Relaxed structures: P-3m1 Hf2N2S(0001) on P63mc InN(0001)A

4 cells of Hf2N2S(0001) on 4 of InN(0001)A, with [2-1-10] along [11-20]; the film is strained by −0.9% and −0.9% in the plane and +0.7% along its normal. The learned potential PET-MAD placed the film on the substrate, for up to three pairs of terminations. DFT then relaxed up to 6 Å on each side of the interface, with the rest of the substrate held and the rest of the film rigid, and the same atoms of each slab alone.

The interface (32 Hf, 32 In, 64 N and 16 S atoms), relaxed in r2SCAN+rVV10:
144
Lattice="7.0808 0 0 -3.5404 6.1322 0 0 0 60.48" pbc="T T F"
N 3.545 2.076 6.563
N -1.799 5.09 6.567
N 1.802 5.083 6.57
In 3.544 4.084 7.146
In 1.969 0.907 7.183
In 5.117 0.903 7.181
In -0.001 4.304 7.182
N 1.759 1.03 9.339
N 5.324 1.029 9.337
N 0 4.071 9.339
N 3.54 4.085 9.367
In 0 2.042 10.036
In 3.541 2.064 10.02
In -1.789 5.098 10.018
In 1.789 5.098 10.018
N 0 2.044 12.186
N 3.54 2.044 12.186
N -1.77 5.11 12.186
N 1.77 5.11 12.186
In 1.77 1.022 12.88
In 5.311 1.022 12.88
In 0 4.088 12.88
In 3.54 4.088 12.88
N 1.77 1.022 15.047
N 5.311 1.022 15.047
N 0 4.088 15.047
N 3.54 4.088 15.047
In 0 2.044 15.742
In 3.54 2.044 15.742
In -1.77 5.11 15.742
In 1.77 5.11 15.742
N 0 2.044 17.909
N 3.54 2.044 17.909
N -1.77 5.11 17.909
N 1.77 5.11 17.909
In 1.77 1.022 18.603
In 5.311 1.022 18.603
In 0 4.088 18.603
In 3.54 4.088 18.603
N 1.77 1.022 20.77
N 5.311 1.022 20.77
N 0 4.088 20.77
N 3.54 4.088 20.77
In 0 2.044 21.465
In 3.54 2.044 21.465
In -1.77 5.11 21.465
In 1.77 5.11 21.465
N -0.016 2.035 23.641
N 3.558 2.035 23.641
N -1.769 5.111 23.579
N 1.771 5.13 23.641
In 1.771 1.003 24.287
In -0.016 4.099 24.287
In 3.559 4.099 24.287
In 5.312 1.023 24.423
N 1.772 0.94 26.422
N -0.07 4.131 26.422
N 3.615 4.132 26.421
N 5.313 1.023 26.665
In 0.093 2.098 27.195
In 3.453 2.098 27.193
In 1.773 5.007 27.194
In -1.768 5.112 27.181
N 1.774 3.068 28.207
N -1.765 5.112 29.594
N -0.156 1.953 29.75
N 3.706 1.954 29.751
N 1.775 5.298 29.75
Hf 1.775 3.068 30.08
Hf 3.569 0.016 30.394
Hf 7.062 0.015 30.394
Hf 5.315 3.041 30.394
S 1.775 1.022 32.186
S 0.004 4.091 32.186
S 3.547 4.091 32.186
S 5.316 1.024 32.252
Hf 0.006 2.046 34.108
Hf 3.546 2.046 34.108
Hf -1.765 5.112 34.091
Hf 1.776 5.112 34.108
N 0.007 0.001 34.559
N 3.544 0.001 34.559
N -1.765 3.07 34.559
N 1.776 3.068 34.559
N 0.006 2.046 36.282
N 3.546 2.046 36.282
N -1.765 5.112 36.282
N 1.776 5.112 36.282
Hf 0.006 0.002 36.739
Hf 3.546 0.002 36.739
Hf -1.764 3.068 36.739
Hf 1.776 3.068 36.739
S 1.776 1.024 38.639
S 5.316 1.024 38.639
S 0.006 4.09 38.639
S 3.546 4.09 38.639
Hf 0.006 2.046 40.538
Hf 3.546 2.046 40.538
Hf -1.764 5.112 40.538
Hf 1.776 5.112 40.538
N 0.006 0.002 40.995
N 3.546 0.002 40.995
N -1.764 3.068 40.995
N 1.776 3.068 40.995
N 0.006 2.046 42.719
N 3.546 2.046 42.719
N -1.765 5.112 42.719
N 1.776 5.112 42.719
Hf 0.006 0.002 43.175
Hf 3.546 0.002 43.175
Hf -1.764 3.068 43.175
Hf 1.776 3.068 43.175
S 1.776 1.024 45.075
S 5.316 1.024 45.075
S 0.006 4.09 45.075
S 3.546 4.09 45.075
Hf 0.006 2.046 46.975
Hf 3.546 2.046 46.975
Hf -1.764 5.112 46.975
Hf 1.776 5.112 46.975
N 0.006 0.002 47.432
N 3.546 0.002 47.432
N -1.764 3.068 47.432
N 1.776 3.068 47.432
N 0.006 2.046 49.155
N 3.546 2.046 49.155
N -1.765 5.112 49.155
N 1.776 5.112 49.155
Hf 0.004 0.002 49.617
Hf 3.544 0.002 49.617
Hf -1.766 3.068 49.617
Hf 1.774 3.068 49.617
S 1.779 1.028 51.511
S 5.319 1.028 51.511
S 0.009 4.094 51.511
S 3.549 4.094 51.511
Hf 0.005 2.047 53.408
Hf 3.546 2.047 53.408
Hf -1.765 5.113 53.408
Hf 1.775 5.113 53.408
N 0.006 0.004 53.957
N 3.546 0.004 53.957
N -1.765 3.07 53.957
N 1.776 3.07 53.957

The strained slab of P-3m1 Hf2N2S(0001) alone (32 Hf, 32 N and 16 S atoms), relaxed in r2SCAN+rVV10:
80
Lattice="7.0808 0 0 -3.5404 6.1322 0 0 0 38.4" pbc="T T F"
N 0.009 2.049 7.108
N 3.549 2.049 7.108
N -1.762 5.115 7.108
N 1.779 5.115 7.108
Hf 0.009 0.005 7.649
Hf 3.549 0.005 7.649
Hf -1.762 3.072 7.649
Hf 1.779 3.072 7.649
S 1.779 1.025 9.536
S 5.319 1.025 9.536
S 0.009 4.091 9.536
S 3.549 4.091 9.536
Hf 0.008 2.047 11.442
Hf 3.548 2.047 11.442
Hf -1.762 5.114 11.442
Hf 1.778 5.114 11.442
N 0.008 0.003 11.895
N 3.548 0.003 11.895
N -1.762 3.069 11.895
N 1.778 3.069 11.895
N 0.008 2.047 13.619
N 3.548 2.047 13.619
N -1.762 5.113 13.619
N 1.778 5.113 13.619
Hf 0.008 0.003 14.075
Hf 3.548 0.003 14.075
Hf -1.762 3.069 14.075
Hf 1.778 3.069 14.075
S 1.778 1.025 15.976
S 5.319 1.025 15.976
S 0.008 4.091 15.976
S 3.549 4.091 15.976
Hf 0.008 2.047 17.875
Hf 3.548 2.047 17.875
Hf -1.762 5.113 17.875
Hf 1.778 5.113 17.875
N 0.008 0.003 18.332
N 3.548 0.003 18.332
N -1.762 3.069 18.332
N 1.778 3.069 18.332
N 0.008 2.047 20.055
N 3.548 2.047 20.055
N -1.762 5.113 20.055
N 1.778 5.113 20.055
Hf 0.008 0.003 20.512
Hf 3.548 0.003 20.512
Hf -1.762 3.069 20.512
Hf 1.778 3.069 20.512
S 1.778 1.025 22.412
S 5.319 1.025 22.412
S 0.008 4.091 22.412
S 3.549 4.091 22.412
Hf 0.008 2.047 24.312
Hf 3.548 2.047 24.312
Hf -1.762 5.113 24.312
Hf 1.778 5.113 24.312
N 0.008 0.003 24.769
N 3.548 0.003 24.769
N -1.762 3.069 24.769
N 1.778 3.069 24.769
N 0.008 2.047 26.492
N 3.548 2.047 26.492
N -1.762 5.113 26.492
N 1.778 5.113 26.492
Hf 0.006 0.003 26.953
Hf 3.547 0.003 26.953
Hf -1.764 3.069 26.953
Hf 1.776 3.069 26.953
S 1.781 1.029 28.848
S 5.322 1.029 28.848
S 0.011 4.095 28.848
S 3.552 4.095 28.848
Hf 0.008 2.048 30.745
Hf 3.548 2.048 30.745
Hf -1.763 5.114 30.745
Hf 1.778 5.114 30.745
N 0.008 0.005 31.294
N 3.548 0.005 31.294
N -1.762 3.071 31.294
N 1.778 3.071 31.294

The interface (32 Hf, 32 In, 64 N and 16 S atoms), relaxed in r2SCAN+rVV10:
144
Lattice="7.0808 0 0 -3.5404 6.1322 0 0 0 64" pbc="T T F"
In 5.3 1.017 7.537
N 5.31 1.019 9.728
N 1.77 1.018 9.943
N -0.001 4.084 9.938
N 3.542 4.084 9.943
In 0.01 2.048 10.405
In 3.529 2.047 10.409
In -1.77 5.106 10.35
In 1.77 5.094 10.407
N -0.009 2.038 12.606
N 3.55 2.038 12.608
N -1.771 5.11 12.592
N 1.77 5.12 12.608
In 1.77 1.017 13.225
In -0.004 4.089 13.226
In 3.544 4.089 13.226
In 5.311 1.021 13.257
N 1.77 1.022 15.414
N 5.311 1.022 15.414
N 0 4.088 15.414
N 3.54 4.088 15.414
In 0 2.044 16.108
In 3.54 2.044 16.108
In -1.77 5.11 16.108
In 1.77 5.11 16.108
N 0 2.044 18.276
N 3.54 2.044 18.276
N -1.77 5.11 18.276
N 1.77 5.11 18.276
In 1.77 1.022 18.97
In 5.311 1.022 18.97
In 0 4.088 18.97
In 3.54 4.088 18.97
N 1.77 1.022 21.137
N 5.311 1.022 21.137
N 0 4.088 21.137
N 3.54 4.088 21.137
In 0 2.044 21.831
In 3.54 2.044 21.831
In -1.77 5.11 21.831
In 1.77 5.11 21.831
N 0 2.044 23.999
N 3.54 2.044 23.999
N -1.77 5.11 23.999
N 1.77 5.11 23.999
In 1.77 1.022 24.693
In 5.311 1.022 24.693
In 0 4.088 24.693
In 3.54 4.088 24.693
N 5.343 1.002 26.849
N 1.721 1.054 26.841
N 3.486 4.113 26.841
N 0.058 4.053 26.953
In -1.781 5.114 27.339
In 3.55 2.037 27.442
In -0.041 1.984 27.697
In 1.8 5.173 27.699
N 3.704 1.947 29.513
N -1.823 5.137 29.466
N 0.071 2.008 30
In -0.079 4.13 29.964
N 1.833 5.061 30.001
In 1.994 0.992 30.119
In 3.675 3.905 30.119
Hf -0.115 2.039 32.129
Hf 1.713 5.204 32.131
N -0.152 4.17 32.188
N 1.785 0.978 32.293
N 5.158 1.104 32.257
N 3.581 4.088 32.293
Hf 3.511 2.055 33.064
Hf -1.834 5.141 33.102
S 3.522 0.004 34.737
S 7.041 0.015 34.744
S 1.737 3.078 34.738
S 5.291 3.07 34.737
Hf 1.739 1.034 36.589
Hf 5.294 1.024 36.632
Hf -0.014 4.088 36.628
Hf 3.508 4.097 36.589
N 3.523 2.046 37.077
N -0.03 2.053 37.091
N -1.788 5.112 37.075
N 1.741 5.12 37.091
N 1.746 1.028 38.801
N 5.287 1.028 38.801
N -0.024 4.094 38.801
N 3.517 4.094 38.801
Hf -0.024 2.05 39.257
Hf 3.517 2.05 39.257
Hf -1.794 5.116 39.257
Hf 1.747 5.116 39.257
S 3.517 0.006 41.157
S 7.057 0.006 41.157
S 1.747 3.072 41.157
S 5.287 3.072 41.157
Hf 1.747 1.028 43.057
Hf 5.287 1.028 43.057
Hf -0.024 4.094 43.057
Hf 3.517 4.094 43.057
N -0.024 2.05 43.514
N 3.517 2.05 43.514
N -1.794 5.116 43.514
N 1.747 5.116 43.514
N 1.746 1.028 45.237
N 5.287 1.028 45.237
N -0.024 4.094 45.237
N 3.517 4.094 45.237
Hf -0.024 2.05 45.694
Hf 3.517 2.05 45.694
Hf -1.794 5.116 45.694
Hf 1.747 5.116 45.694
S 3.517 0.006 47.594
S 7.057 0.006 47.594
S 1.747 3.072 47.594
S 5.287 3.072 47.594
Hf 1.747 1.028 49.494
Hf 5.287 1.028 49.494
Hf -0.024 4.094 49.494
Hf 3.517 4.094 49.494
N -0.024 2.05 49.951
N 3.517 2.05 49.951
N -1.794 5.116 49.951
N 1.747 5.116 49.951
N 1.746 1.028 51.674
N 5.287 1.028 51.674
N -0.024 4.094 51.674
N 3.517 4.094 51.674
Hf -0.026 2.05 52.136
Hf 3.515 2.05 52.136
Hf -1.796 5.116 52.136
Hf 1.745 5.116 52.136
S 3.52 0.01 54.03
S 7.06 0.01 54.03
S 1.75 3.076 54.03
S 5.29 3.076 54.03
Hf 1.746 1.029 55.927
Hf 5.287 1.029 55.927
Hf -0.024 4.095 55.927
Hf 3.516 4.095 55.927
N -0.024 2.052 56.476
N 3.517 2.052 56.476
N -1.794 5.118 56.476
N 1.746 5.118 56.476
